Relaxed crystal structures

Li4V3O8 (P1), relaxed in r2SCAN+U:
{"group": "P1", "cell": {"a": 5.061, "b": 5.1, "c": 6.306, "alpha": 104.69, "beta": 103.64, "gamma": 111.78}, "sites": [["Li", "1a", 0, 0, 0], ["Li", "1a", 0.111, 0.6181, 0.2476], ["Li", "1a", 0.2505, 0.2114, 0.472], ["Li", "1a", 0.6024, 0.0996, 0.2035], ["V", "1a", 0.5032, 0.4879, 0.9885], ["V", "1a", 0.7115, 0.76, 0.4891], ["V", "1a", 0.9006, 0.3949, 0.7265], ["O", "1a", 0.094, 0.1391, 0.7366], ["O", "1a", 0.2557, 0.7004, 0.9801], ["O", "1a", 0.3835, 0.3856, 0.2407], ["O", "1a", 0.5228, 0.983, 0.4921], ["O", "1a", 0.6394, 0.6061, 0.7356], ["O", "1a", 0.7232, 0.284, 0.9721], ["O", "1a", 0.8478, 0.8501, 0.2377], ["O", "1a", 0.9532, 0.503, 0.4933]]}

Li5V3O8 (C2/m), relaxed in r2SCAN+U:
{"group": "C2/m", "cell": {"a": 9.899, "b": 5.782, "c": 5.823, "beta": 124.95}, "sites": [["Li", "2a", 0, 0, 0], ["Li", "2b", 0, 0.5, 0], ["Li", "2c", 0, 0, 0.5], ["Li", "4e", 0.25, 0.25, 0], ["V", "2d", 0, 0.5, 0.5], ["V", "4f", 0.25, 0.25, 0.5], ["O", "4i", 0.2487, 0, 0.2596], ["O", "4i", 0.2493, 0, 0.7285], ["O", "8j", 0.0174, 0.2597, 0.2782]]}

Li5V3O8 (P2/m), relaxed in r2SCAN+U:
{"group": "P2/m", "cell": {"a": 4.957, "b": 5.811, "c": 5.031, "beta": 108.68}, "sites": [["Li", "1a", 0, 0, 0], ["Li", "2k", 0, 0.2379, 0.5], ["Li", "1g", 0.5, 0, 0.5], ["Li", "1h", 0.5, 0.5, 0.5], ["V", "1b", 0, 0.5, 0], ["V", "2j", 0.5, 0.2422, 0], ["O", "2m", 0.7288, 0, 0.2351], ["O", "2n", 0.7351, 0.5, 0.234], ["O", "4o", 0.2583, 0.2584, 0.2214]]}
